Relaxed point defects in YO4Au2Ca2Cl (P-3m1)

Each is one defect in a periodic cell, named by the atoms that it adds and removes. Nearby atoms may have rearranged, and its site needn't be the most stable one. Unless it was free, the lattice is the bulk crystal's, which may come from another functional.

O in place of one Y atom (Au14Ca14Cl7O29Y6, charge -2, atomic moments summing to 0.9 μB), loosely relaxed in r2SCAN:
70
Lattice="7.3372 6.3542 0 -1.8343 9.5313 0 0 0 15.3171" pbc="T T T"
Y -0.021 6.411 0.1
Y 3.658 12.773 0.077
O 1.814 5.339 0.954
O 3.692 8.528 0.982
O 5.471 11.632 1.014
O 1.841 11.677 1.016
O 0.002 2.554 1.075
O 5.003 5.14 1.177
O 0.501 8.3 1.185
Au 0.008 2.329 3.023
Au 1.835 5.321 2.967
Au 3.67 8.51 2.982
Au 5.496 11.64 3.01
Au 1.843 11.675 3.015
Au 5.276 5.245 3.097
Au 0.232 8.405 3.104
O 0.013 2.133 5.038
O 1.848 5.307 4.999
O 3.665 8.483 5.012
O 1.832 11.67 5.039
O 5.51 11.653 5.037
O 5.501 5.306 5.096
O 0.008 8.486 5.103
Ca 0.017 4.252 5.604
Ca 1.857 7.412 5.633
Ca 5.509 7.44 5.579
Ca 0.003 10.611 5.621
Ca 3.667 10.598 5.585
Ca 5.506 13.768 5.603
Ca 3.655 4.243 5.652
Cl -0.001 0.036 7.64
Cl 0.028 6.348 7.634
Cl 5.501 9.523 7.643
Cl 3.651 12.701 7.639
Cl 1.832 3.195 7.674
Cl 3.655 6.375 7.665
Cl 1.863 9.556 7.663
Ca 0.024 8.499 9.644
Ca 5.502 11.63 9.594
Ca 0.006 2.129 9.746
Ca 1.827 5.309 9.746
Ca 5.481 5.316 9.654
Ca 3.664 8.496 9.73
Ca 1.852 11.668 9.734
O 5.509 13.788 10.099
O -0.02 4.255 10.281
O 3.673 4.257 10.295
O 1.827 7.433 10.289
O 5.505 7.414 10.255
O 0.009 10.593 10.263
O 3.691 10.612 10.314
Au 5.517 13.472 12.062
Au 0.003 4.276 12.313
Au 3.676 4.276 12.325
Au 1.794 7.433 12.317
Au 5.335 7.512 12.267
Au 0.16 10.696 12.279
Au 3.675 10.623 12.351
O 5.505 12.946 13.97
O 5.13 7.645 14.208
O 0.347 10.837 14.227
O 0.04 4.276 14.311
O 3.687 4.294 14.324
O 1.762 7.44 14.315
O 3.664 10.642 14.366
O 5.487 14.12 14.915
Y 1.825 3.198 15.314
Y 3.65 6.417 15.298
Y 1.831 9.582 15.272
Y 5.53 9.556 15.272

O in place of one Y atom (Au14Ca14Cl7O29Y6, charge -4, atomic moments summing to 0.9 μB), relaxed in r2SCAN:
70
Lattice="7.3372 6.3542 0 -1.8343 9.5313 0 0 0 15.3171" pbc="T T T"
Y 3.674 6.373 0.009
Y 1.778 2.968 0.333
Y 1.696 9.586 0.259
O 5.463 11.718 0.931
O 2.194 11.806 0.879
O 1.875 5.187 0.971
O 5.218 5.161 1.048
O 3.657 8.536 1.02
O -0.279 2.651 1.119
O 0.415 7.973 1.122
O 0.304 10.838 2.076
Au 5.399 11.654 2.945
Au 2.204 11.822 2.864
Au 1.832 5.244 2.984
Au 5.317 5.195 3.019
Au 3.64 8.492 3.019
Au -0.412 2.438 3.06
Au 0.118 7.964 3.058
Ca -0.064 10.563 4.315
O 1.835 11.645 4.893
O 1.778 5.277 5.025
O -0.078 8.419 5.047
O 5.426 11.617 5.003
O -0.09 2.09 5.053
O 5.413 5.25 5.062
O 3.617 8.437 5.054
Ca -0.06 4.205 5.615
Ca 3.581 4.174 5.641
Ca 1.766 7.404 5.65
Ca 5.459 7.365 5.648
Ca 3.594 10.561 5.62
Ca 5.433 13.742 5.615
Cl -0.056 6.309 7.645
Cl 3.6 12.657 7.642
Cl 1.781 3.168 7.673
Cl 3.596 6.329 7.657
Cl 7.265 6.322 7.665
Cl 1.794 9.513 7.67
Cl 5.448 9.525 7.656
Ca -0.024 2.074 9.688
Ca 1.776 5.268 9.719
Ca 5.458 5.286 9.685
Ca -0.033 8.479 9.667
Ca 3.596 8.46 9.696
Ca 1.76 11.624 9.705
Ca 5.454 11.599 9.716
O 5.47 13.748 10.13
O 3.621 4.216 10.23
O 5.454 7.406 10.204
O -0.046 4.186 10.272
O 1.772 7.391 10.275
O -0.051 10.559 10.34
O 3.6 10.574 10.265
Au 5.568 13.568 12.143
Au 5.28 7.51 12.227
Au 0.035 4.144 12.306
Au 3.65 4.294 12.264
Au 1.816 7.411 12.317
Au 3.589 10.583 12.306
Au 0.135 10.659 12.373
O 5.667 13.334 14.083
O 3.708 4.364 14.243
O 5.084 7.616 14.182
O 0.075 4.089 14.297
O 1.829 7.427 14.312
O 3.584 10.63 14.298
O 0.314 10.771 14.344
Y 3.756 12.878 15.105
Y 0.054 6.235 15.212
Y 5.407 9.565 15.158

O in place of one Au atom (Au13Ca14Cl7O29Y7, charge -1), loosely relaxed in r2SCAN:
70
Lattice="7.3372 6.3542 0 -1.8343 9.5313 0 0 0 15.3171" pbc="T T T"
Y 0.009 0.052 0.035
Y 1.779 3.121 0.04
Y 5.574 9.474 0.053
O 0.011 2.094 0.864
O 1.827 5.289 0.932
O 5.504 5.256 0.925
O 3.667 8.443 0.933
O 0.029 8.451 0.918
O 1.865 11.626 0.911
O 5.501 11.649 0.927
Au 5.488 5.194 2.936
Au 1.896 5.352 2.941
Au 0.028 8.342 2.921
Au 3.574 8.51 2.939
Au 1.944 11.679 2.917
Au 5.416 11.693 2.936
O -0.048 2.146 4.276
O -0.018 8.363 4.935
O 1.886 11.708 4.932
O 5.502 5.242 4.953
O 1.898 5.337 4.956
O 3.578 8.531 4.953
O 5.425 11.671 4.953
Ca -0.012 10.578 5.095
Ca -0.004 4.238 5.293
Ca 5.483 7.432 5.281
Ca 3.671 4.247 5.694
Ca 1.823 7.416 5.699
Ca 3.639 10.606 5.697
Ca 5.484 13.753 5.691
O 0.03 2.094 5.8
Cl -0.009 6.292 7.645
Cl 3.705 6.399 7.648
Cl 1.748 9.565 7.638
Cl 1.917 3.253 7.727
Cl 5.399 9.59 7.709
Cl 3.651 12.711 7.701
Cl 5.468 15.773 7.725
Ca -0.018 2.119 9.581
Ca 1.825 5.29 9.707
Ca 5.514 5.317 9.743
Ca -0.03 8.474 9.686
Ca 3.649 8.491 9.69
Ca 5.485 11.621 9.732
Ca 1.785 11.67 9.731
O -0.004 4.207 10.337
O 1.815 7.42 10.321
O 5.498 7.452 10.338
O -0.053 10.592 10.334
O 3.672 4.262 10.36
O 3.619 10.601 10.351
O 5.5 13.74 10.353
Au -0.005 4.223 12.349
Au 1.829 7.409 12.336
Au -0.014 10.574 12.345
Au 3.667 4.247 12.37
Au 5.49 7.42 12.351
Au 3.653 10.582 12.361
Au 5.511 13.747 12.362
O 3.656 4.215 14.381
O 0.005 4.25 14.365
O 1.848 7.39 14.354
O 5.474 7.376 14.368
O 0.042 10.553 14.36
O 3.701 10.556 14.372
O 5.517 13.768 14.373
Y 3.68 12.689 15.246
Y -0.003 6.348 15.282
Y 3.669 6.315 15.301
Y 1.867 9.512 15.277

O in place of one Au atom (Au13Ca14Cl7O29Y7, charge -3), loosely relaxed in r2SCAN:
70
Lattice="7.3372 6.3542 0 -1.8343 9.5313 0 0 0 15.3171" pbc="T T T"
Y 1.855 3.095 0.009
Y 0.043 6.333 0.007
Y 1.915 9.495 0.048
Y -1.75 9.556 0.011
Y 5.671 9.427 0.731
O 0.263 1.97 0.917
O 5.536 5.23 0.862
O 1.944 5.282 0.882
O 3.582 8.319 0.979
O 0.052 8.44 0.981
O 1.907 11.628 0.982
O 5.528 11.792 0.982
Au 5.464 5.097 2.877
Au 2.063 5.36 2.89
O 5.82 9.356 2.852
Au 3.209 8.418 2.98
Au 0.04 8.458 3.013
Au 1.931 11.625 3.01
Au 5.287 12.043 2.988
Ca 5.643 7.617 4.348
Ca -0.095 4.011 4.353
O 1.857 5.256 4.895
O 5.467 5.309 4.894
O 3.522 8.441 4.995
O 0.013 8.479 5.038
O 1.912 11.653 5.033
O 5.459 11.777 5.001
O 0.102 2.059 5.173
Ca 3.748 10.538 5.647
Ca 3.669 4.264 5.657
Ca 1.79 7.316 5.703
Ca 0.019 10.622 5.741
Ca 5.47 13.857 5.675
Cl -0.014 6.345 7.744
Cl 3.659 6.34 7.735
Cl 1.872 9.53 7.738
Cl 3.674 12.716 7.717
Cl 1.909 3.185 7.771
Cl -1.825 9.501 7.764
Cl 5.461 9.556 7.785
Ca -0.006 2.139 9.659
Ca 1.822 5.284 9.71
Ca 5.517 5.334 9.714
Ca -0.01 8.458 9.69
Ca 3.708 8.478 9.735
Ca 1.848 11.649 9.747
Ca 5.517 11.606 9.743
O 3.687 4.254 10.332
O 1.846 7.415 10.328
O -0.012 10.59 10.318
O 5.491 13.747 10.333
O 5.536 7.432 10.442
O 3.672 10.584 10.44
O 0.012 4.215 10.462
Au 3.705 4.219 12.337
Au 1.842 7.411 12.337
Au 0.057 10.55 12.325
Au 5.541 13.753 12.341
Au 0.002 4.203 12.491
Au 5.548 7.444 12.467
Au 3.701 10.557 12.467
O 3.722 4.172 14.334
O 1.846 7.397 14.342
O 0.14 10.511 14.326
O 5.595 13.749 14.342
O 0.022 4.215 14.511
O 5.562 7.429 14.482
O 3.724 10.525 14.477
Y 3.732 6.321 15.211
Y 3.734 12.649 15.249

O in place of one Au atom (Au13Ca14Cl7O29Y7, charge -2, atomic moments summing to 0.8 μB), loosely relaxed in r2SCAN:
70
Lattice="7.3372 6.3542 0 -1.8343 9.5313 0 0 0 15.3171" pbc="T T T"
Y 1.875 9.496 0.022
Y -1.801 9.551 0.012
Y 1.796 3.088 0.094
Y 5.617 9.476 0.532
O 5.499 5.197 0.851
O 1.888 5.3 0.904
O 0.136 1.962 0.974
O 3.564 8.34 0.98
O 0.02 8.437 0.982
O 1.882 11.621 0.971
O 5.444 11.815 0.957
O 5.946 9.754 2.799
Au 5.547 5.021 2.863
Au 2.062 5.374 2.902
Au 0.042 8.441 3.01
Au 3.249 8.438 2.976
Au 1.93 11.623 3
Au 5.235 11.877 2.966
Ca 5.666 7.597 4.318
Ca -0.019 4.105 4.571
O 1.94 5.293 4.913
O 5.549 5.296 4.871
O 0.054 8.449 5.029
O 3.6 8.461 4.977
O 1.923 11.65 5.021
O 5.422 11.749 4.982
O 0.124 2.046 5.062
Ca 3.736 4.26 5.664
Ca 1.862 7.346 5.734
Ca 3.73 10.537 5.728
Ca 0.03 10.608 5.712
Ca 5.519 13.835 5.714
Cl 1.918 3.171 7.746
Cl 0.012 6.319 7.717
Cl 3.7 6.332 7.727
Cl -1.802 9.509 7.749
Cl 1.879 9.522 7.734
Cl 3.693 12.713 7.719
Cl 5.5 9.548 7.78
Ca 0.017 2.129 9.679
Ca 1.841 5.272 9.706
Ca 5.533 5.325 9.727
Ca 0.008 8.452 9.693
Ca 3.724 8.463 9.734
Ca 1.858 11.642 9.762
Ca 5.537 11.592 9.757
O 3.702 4.245 10.347
O 1.861 7.402 10.33
O 0.007 10.576 10.348
O 5.513 13.736 10.325
O 5.553 7.424 10.446
O 3.684 10.571 10.441
O 0.037 4.208 10.482
Au 1.836 7.402 12.337
Au 5.54 13.75 12.33
Au 3.667 4.217 12.35
Au 0.034 10.557 12.357
Au -0.013 4.19 12.506
Au 5.532 7.443 12.466
Au 3.717 10.527 12.461
O 1.811 7.396 14.347
O 5.561 13.755 14.332
O 3.622 4.172 14.352
O 0.072 10.541 14.367
O -0.051 4.19 14.536
O 5.511 7.446 14.484
O 3.741 10.485 14.476
Y 3.678 6.318 15.205
Y 3.674 12.657 15.162
Y 0 6.345 15.308

Cl in place of one Ca atom (Au14Ca13Cl8O28Y7, charge +1, atomic moments summing to 1.8 μB), loosely relaxed in r2SCAN:
70
Lattice="7.3372 6.3542 0 -1.8343 9.5313 0 0 0 15.3171" pbc="T T T"
Y 1.84 9.503 0.015
Y 5.478 9.529 0.036
Y 1.828 3.186 0.073
Y 3.638 6.325 0.065
Y -0.02 6.36 0.064
Y 5.466 15.844 0.084
O -0.023 2.111 0.91
O 5.481 5.228 0.938
O 0.002 8.48 0.937
O 3.645 8.477 0.925
O 1.835 11.628 0.897
O 5.456 11.636 0.91
O 1.815 5.285 0.97
Au -0.001 2.111 2.928
Au 3.654 8.457 2.94
Au 1.821 11.634 2.919
Au 5.496 11.66 2.928
Au 1.822 5.295 2.983
Au 5.493 5.269 2.955
Au 0.009 8.487 2.955
O 0.012 2.113 4.927
O 3.677 8.448 4.937
O 1.819 11.643 4.923
O 5.52 11.677 4.929
O 1.823 5.299 4.983
O 5.498 5.298 4.958
O 0.019 8.493 4.955
Ca 3.679 10.588 5.526
Ca -0.012 4.221 5.611
Ca 3.661 4.224 5.591
Ca 1.84 7.417 5.602
Ca 5.524 7.415 5.615
Ca -0.005 10.602 5.641
Ca 5.513 13.792 5.595
Cl 5.406 9.573 7.51
Cl 1.849 3.191 7.621
Cl 0.016 6.319 7.638
Cl 3.719 6.383 7.646
Cl -1.798 9.514 7.642
Cl 1.826 9.528 7.649
Cl 3.681 12.702 7.621
Ca 1.935 5.289 9.569
Ca 5.617 5.271 9.603
Ca 0 8.385 9.63
Ca 3.686 8.526 9.646
Ca 5.495 11.548 9.608
Ca 1.791 11.724 9.608
O 3.757 4.293 10.336
O 1.889 7.381 10.331
O 3.592 10.642 10.322
O 5.532 13.652 10.336
O 0.108 4.387 10.457
O 5.469 7.335 10.463
Cl 6.578 8.936 10.453
O 0.305 10.374 10.552
Au 3.689 4.297 12.347
Au 1.856 7.333 12.35
Au 3.619 10.614 12.329
Au 0.129 10.479 12.447
Au 5.525 13.689 12.35
Au 0.147 4.571 12.451
Au 5.315 7.172 12.461
O 3.662 10.553 14.342
O 3.623 4.24 14.367
O 0.01 4.271 14.423
O 1.82 7.378 14.375
O 5.462 7.354 14.439
O -0.053 10.59 14.395
O 5.506 13.769 14.371
Y 3.651 12.69 15.259

Cl in place of one Ca atom (Au14Ca13Cl8O28Y7, charge -1), loosely relaxed in r2SCAN:
70
Lattice="7.3372 6.3542 0 -1.8343 9.5313 0 0 0 15.3171" pbc="T T T"
Y 1.862 3.178 0.031
Y -1.826 9.52 0.032
Y 5.51 9.524 0.044
O 1.878 5.311 0.904
O 5.492 5.261 0.898
O 0.024 8.449 0.948
O 3.66 8.444 0.928
O 1.875 11.653 0.909
O 5.487 11.673 0.926
O 0.033 2.119 0.956
Au 1.831 5.319 2.917
Au 5.506 5.304 2.915
Au 3.665 8.455 2.945
Au 1.854 11.634 2.923
Au 5.499 11.667 2.941
Au 0.003 2.121 2.966
Au 0.016 8.469 2.961
O 1.801 5.321 4.923
O 5.506 5.33 4.926
O 1.842 11.63 4.93
O -0.019 2.124 4.969
O 0.006 8.493 4.97
O 3.667 8.462 4.956
O 5.505 11.671 4.951
Ca 3.659 4.246 5.504
Ca -0.011 4.237 5.619
Ca 1.83 7.418 5.605
Ca -0.01 10.614 5.62
Ca 3.684 10.586 5.591
Ca 5.496 13.795 5.591
Ca 5.502 7.424 5.654
Cl 1.934 3.26 7.471
Cl -0.012 6.311 7.633
Cl 3.651 6.361 7.618
Cl 1.79 9.537 7.63
Cl 5.453 9.536 7.612
Cl 3.644 12.716 7.597
Cl 5.505 15.867 7.606
Ca -0.076 8.393 9.62
Ca 5.389 11.576 9.626
Ca 1.722 11.692 9.643
Ca 1.847 5.23 9.703
Ca 5.554 5.365 9.667
Ca 3.631 8.474 9.688
O 3.739 4.249 10.302
O 1.762 7.369 10.288
O 3.534 10.616 10.325
O 5.477 13.674 10.32
Cl 0.748 2.547 10.366
O -0.098 4.346 10.453
O 5.209 7.3 10.481
O 0.039 10.431 10.452
Au 3.715 4.234 12.315
Au 1.787 7.4 12.309
Au 3.605 10.598 12.341
Au 5.508 13.715 12.336
Au 5.354 7.359 12.439
Au -0.12 4.425 12.472
Au 0.119 10.375 12.468
O 3.663 4.215 14.337
O 1.832 7.418 14.342
O 3.694 10.557 14.366
O 5.531 13.781 14.364
O 0 4.238 14.459
O 5.556 7.433 14.457
O 0.015 10.569 14.455
Y 3.688 6.353 15.218
Y 3.684 12.699 15.237
Y 0.014 6.362 15.309
Y 1.855 9.514 15.306

Cl in place of one Ca atom (Au14Ca13Cl8O28Y7, charge -3), relaxed in r2SCAN:
70
Lattice="7.3372 6.3542 0 -1.8343 9.5313 0 0 0 15.3171" pbc="T T T"
O 0.064 2.119 0.918
O 1.849 5.259 0.874
O 5.527 5.275 0.917
O 0.034 8.437 0.869
O 3.665 8.476 0.906
O 1.837 11.628 0.872
O 5.548 11.666 0.909
Au 0.009 2.132 2.93
Au 1.793 5.3 2.885
Au 5.499 5.323 2.923
Au 0.003 8.471 2.885
Au 3.663 8.479 2.918
Au 1.804 11.63 2.886
Au 5.516 11.684 2.922
O -0.042 2.144 4.935
O 1.748 5.335 4.893
O 5.466 5.358 4.923
O -0.025 8.498 4.893
O 3.658 8.487 4.924
O 1.781 11.646 4.891
O 5.473 11.702 4.93
Ca 3.61 4.268 5.497
Ca -0.057 4.253 5.632
Ca 1.808 7.446 5.581
Ca -0.052 10.598 5.63
Ca 3.639 10.614 5.583
Ca 5.465 13.831 5.605
Ca 5.483 7.449 5.697
Cl 1.863 3.206 7.447
Cl 3.575 6.37 7.514
Cl 1.814 9.554 7.54
Cl 3.538 12.785 7.473
Cl -0.019 6.396 7.566
Cl 7.313 6.355 7.565
Cl 5.425 9.611 7.589
Ca 5.232 11.84 9.481
Ca 5.303 5.614 9.658
Ca 1.68 4.814 9.764
Ca 1.547 11.5 9.762
Ca 3.337 8.651 9.921
Ca 0.053 7.721 10.193
O 3.753 4.113 10.3
O 5.151 13.935 10.326
O 2.161 6.845 10.371
O 3.602 10.832 10.377
O 5.139 7.594 10.474
Cl 0.825 2.38 10.62
O -0.277 5.43 10.561
O 1.148 9.527 10.632
Au 3.777 4.174 12.309
Au 5.211 13.879 12.34
Au 2.118 7.017 12.382
Au 5.308 7.515 12.424
Au 3.695 10.777 12.377
Au -0.213 4.821 12.451
Au 0.566 10.007 12.477
O -0.019 10.585 14.348
O 0 4.178 14.372
O 3.712 4.225 14.356
O 1.893 7.367 14.391
O 3.726 10.595 14.407
O 5.485 13.781 14.365
O 5.551 7.418 14.454
Y 1.859 3.16 15.214
Y 0.024 6.331 15.194
Y 1.856 9.512 15.209
Y 3.709 6.344 15.257
Y -1.808 9.523 15.265
Y 5.531 9.52 15.296
Y 3.691 12.702 15.277

Cl in place of one Ca atom (Au14Ca13Cl8O28Y7, charge -2, atomic moments summing to 0.9 μB), relaxed in r2SCAN:
70
Lattice="7.3372 6.3542 0 -1.8343 9.5313 0 0 0 15.3171" pbc="T T T"
Y 5.531 9.514 -0.001
Y 3.703 6.326 0.057
O 0.075 2.103 0.867
O 1.835 5.214 0.883
O 5.563 5.274 0.924
O 0.022 8.445 0.863
O 3.682 8.478 0.925
O 1.822 11.628 0.858
O 5.542 11.646 0.921
Au 0.002 2.129 2.889
Au 1.778 5.273 2.896
Au 5.502 5.324 2.933
Au -0.018 8.475 2.881
Au 3.666 8.485 2.937
Au 1.789 11.639 2.876
Au 5.504 11.679 2.936
O -0.063 2.151 4.896
O 1.734 5.327 4.9
O 5.445 5.358 4.932
O -0.048 8.503 4.885
O 3.645 8.495 4.938
O 1.765 11.663 4.881
O 5.458 11.708 4.941
Ca 3.593 4.27 5.516
Ca -0.074 4.25 5.626
Ca 1.788 7.449 5.558
Ca -0.071 10.609 5.596
Ca 3.618 10.624 5.578
Ca 5.45 13.836 5.61
Ca 5.472 7.453 5.685
Cl 1.824 3.18 7.487
Cl 3.548 6.387 7.542
Cl 1.781 9.568 7.519
Cl 3.522 12.79 7.505
Cl -0.024 6.399 7.567
Cl 7.306 6.373 7.577
Cl 5.406 9.606 7.609
Ca 5.252 11.825 9.465
Ca 5.332 5.58 9.614
Ca 1.728 4.842 9.745
Ca 1.577 11.528 9.742
Ca 3.312 8.677 9.802
Ca 0.053 7.731 10.145
O 3.78 4.131 10.314
O 5.169 13.923 10.33
O 2.198 6.872 10.416
O 3.623 10.819 10.378
O -0.232 5.453 10.53
O 5.093 7.58 10.476
O 1.176 9.53 10.568
Cl 0.901 2.443 10.849
Au 3.815 4.201 12.323
Au 5.243 13.851 12.34
Au -0.183 4.901 12.431
Au 2.16 7.029 12.414
Au 5.189 7.497 12.411
Au 0.647 9.965 12.435
Au 3.696 10.746 12.375
O -0.017 4.205 14.337
O 0.021 10.546 14.297
O 3.73 4.244 14.364
O 1.909 7.344 14.415
O 5.503 7.401 14.42
O 3.727 10.585 14.399
O 5.493 13.754 14.361
Y 1.862 3.148 15.165
Y -1.805 9.512 15.235
Y 0.019 6.324 15.255
Y 1.862 9.505 15.254
Y 3.693 12.695 15.303

Cl in place of one Y atom (Au14Ca14Cl8O28Y6, charge -2), loosely relaxed in r2SCAN:
70
Lattice="7.3372 6.3542 0 -1.8343 9.5313 0 0 0 15.3171" pbc="T T T"
Y 0.101 6.357 0.185
Y 3.526 12.721 0.165
O 1.874 5.299 0.967
O 3.687 8.535 0.997
O 1.783 11.635 1.043
O 5.475 11.766 0.968
O -0.016 2.545 1.052
O 5.045 5.108 1.163
O 0.484 8.264 1.17
Au -0.004 2.301 3.014
Au 1.864 5.282 2.987
Au 3.663 8.498 2.997
Au 1.819 11.642 3.046
Au 5.485 11.691 2.977
Au 5.292 5.205 3.112
Au 0.22 8.37 3.116
O 0.011 2.096 5.036
O 1.849 5.275 5.014
O 3.664 8.458 5.026
O 5.5 11.627 5.001
O 5.504 5.276 5.123
O 0.003 8.458 5.126
O 1.831 11.637 5.065
Ca 0.008 4.22 5.574
Ca 1.85 7.386 5.63
Ca 5.508 7.406 5.58
Ca -0.004 10.577 5.633
Ca 3.67 10.57 5.596
Ca 5.506 13.741 5.609
Ca 3.662 4.217 5.661
Cl 0.013 6.305 7.648
Cl 5.505 9.496 7.644
Cl 1.827 3.162 7.675
Cl 3.658 6.337 7.676
Cl 1.863 9.51 7.676
Cl 3.667 12.664 7.661
Cl 5.5 15.867 7.669
Ca 5.502 11.561 9.632
Ca 0.01 2.088 9.742
Ca 1.837 5.266 9.73
Ca 5.5 5.264 9.689
Ca 0.006 8.433 9.671
Ca 3.66 8.452 9.73
Ca 1.853 11.621 9.72
O 5.506 7.375 10.24
O 0.012 10.539 10.238
O 5.506 13.68 10.199
O 0 4.212 10.302
O 3.677 4.21 10.296
O 1.825 7.385 10.299
O 3.681 10.565 10.343
Au 5.309 7.547 12.249
Au 0.2 10.696 12.249
Au 5.502 13.512 12.18
Au 3.681 4.238 12.325
Au -0.002 4.296 12.327
Au 1.805 7.385 12.325
Au 3.668 10.634 12.378
O 5.099 7.733 14.2
O 0.398 10.865 14.205
O 5.486 13.558 14.222
O 0.01 4.334 14.329
O 3.694 4.281 14.326
O 1.785 7.399 14.326
O 3.658 10.688 14.396
Cl 5.523 15.284 14.533
Y 1.797 3.176 15.301
Y 3.721 6.411 15.311
Y 1.808 9.537 15.281
Y 5.502 9.575 15.312

Cl in place of one Y atom (Au14Ca14Cl8O28Y6, charge -4), relaxed in r2SCAN:
70
Lattice="7.3372 6.3542 0 -1.8343 9.5313 0 0 0 15.3171" pbc="T T T"
Y 1.862 3.231 0.034
Y 3.711 12.878 0.037
Y -0.087 6.51 0.061
Y 3.544 6.481 0.078
Cl 5.507 14.976 0.699
O 1.677 5.33 0.938
O 3.825 8.593 1.014
O 1.884 11.646 1.01
O 5.461 11.653 1.016
O 0.001 2.619 1.069
O 4.535 4.96 1.269
O 0.991 8.106 1.253
Au 0.002 2.345 3.016
Au 1.753 5.303 2.958
Au 3.748 8.544 3.008
Au 5.484 11.616 3.007
Au 1.874 11.652 3.006
Au 5.066 5.176 3.139
Au 0.462 8.322 3.124
O 0.013 2.115 5.046
O 1.842 5.293 5.011
O 5.503 11.628 5.046
O 1.843 11.661 5.045
O 5.518 5.298 5.124
O 0.003 8.471 5.108
O 3.668 8.479 5.05
Ca 0.015 4.235 5.57
Ca 3.658 4.238 5.628
Ca 1.853 7.398 5.619
Ca 5.512 7.423 5.55
Ca 0.008 10.591 5.558
Ca 3.665 10.589 5.593
Ca 5.512 13.753 5.558
Cl 0.007 0.018 7.638
Cl 1.836 3.169 7.648
Cl 0.015 6.335 7.62
Cl 5.502 9.514 7.641
Cl 3.654 12.688 7.64
Cl 3.666 6.36 7.652
Cl 1.849 9.545 7.659
Ca 5.499 11.627 9.628
Ca 0.004 2.111 9.743
Ca 1.827 5.291 9.692
Ca 5.493 5.293 9.704
Ca 0.004 8.475 9.692
Ca 3.673 8.48 9.721
Ca 1.844 11.646 9.734
O 5.504 13.765 10.107
O -0.006 4.237 10.223
O 3.656 4.237 10.24
O 1.836 7.408 10.214
O 5.508 7.402 10.227
O 0.002 10.58 10.243
O 3.68 10.592 10.283
Au 5.503 13.373 12.108
Au 1.793 7.425 12.25
Au 0.048 4.241 12.266
Au 3.651 4.302 12.281
Au 5.29 7.511 12.255
Au 3.665 10.616 12.333
Au 0.177 10.712 12.273
O 5.49 12.892 13.99
O 1.736 7.467 14.234
O 5.025 7.658 14.193
O 0.383 10.87 14.223
O 0.104 4.241 14.256
O 3.679 4.364 14.268
O 3.66 10.656 14.344
Y 5.563 9.587 15.197
Y 1.877 9.618 15.274

Cl in place of one Y atom (Au14Ca14Cl8O28Y6, charge -1, atomic moments summing to 0.9 μB), loosely relaxed in r2SCAN:
70
Lattice="7.3372 6.3542 0 -1.8343 9.5313 0 0 0 15.3171" pbc="T T T"
Y 3.532 12.713 0.147
Y 0.097 6.356 0.172
O -0.011 2.506 1.041
O 1.872 5.298 0.966
O 3.687 8.532 0.983
O 1.783 11.642 1.023
O 5.475 11.761 0.964
O 5.052 5.122 1.159
O 0.484 8.267 1.176
Au 0.004 2.281 2.99
Au 1.861 5.284 2.986
Au 3.666 8.491 2.986
Au 1.818 11.642 3.029
Au 5.489 11.69 2.975
Au 5.287 5.213 3.098
Au 0.231 8.368 3.114
O 0.012 2.106 4.998
O 1.847 5.274 5.008
O 3.666 8.453 5.01
O 1.826 11.637 5.045
O 5.505 11.628 4.993
O 5.496 5.274 5.097
O 0.008 8.454 5.114
Ca 0.006 4.226 5.602
Ca 5.509 7.407 5.587
Ca -0.004 10.577 5.637
Ca 3.668 10.57 5.591
Ca 5.505 13.74 5.618
Ca 3.657 4.212 5.676
Ca 1.855 7.384 5.652
Cl 5.505 9.492 7.642
Cl 1.822 3.158 7.676
Cl 0.013 6.308 7.653
Cl 3.664 6.336 7.678
Cl 1.858 9.515 7.672
Cl 3.669 12.665 7.656
Cl 5.497 15.872 7.664
Ca 5.503 11.565 9.635
Ca 0.007 2.09 9.733
Ca 1.835 5.266 9.736
Ca 5.498 5.264 9.688
Ca 0.009 8.434 9.667
Ca 3.656 8.454 9.714
Ca 1.855 11.623 9.707
O 5.507 13.686 10.21
O -0.003 4.208 10.318
O 3.678 4.208 10.305
O 1.827 7.388 10.308
O 5.503 7.379 10.272
O 0.01 10.544 10.263
O 3.678 10.564 10.345
Au 5.509 13.543 12.189
Au 3.681 4.238 12.328
Au -0.006 4.29 12.339
Au 1.808 7.39 12.329
Au 5.314 7.544 12.266
Au 0.193 10.691 12.259
Au 3.67 10.633 12.374
O 5.118 7.728 14.207
O 0.38 10.852 14.206
O 5.489 13.575 14.231
O 0.007 4.33 14.344
O 3.689 4.276 14.332
O 1.788 7.399 14.332
O 3.655 10.683 14.394
Cl 5.526 15.278 14.602
Y 1.811 3.191 15.282
Y 3.701 6.408 15.301
Y 1.818 9.528 15.284
Y 5.494 9.597 15.309
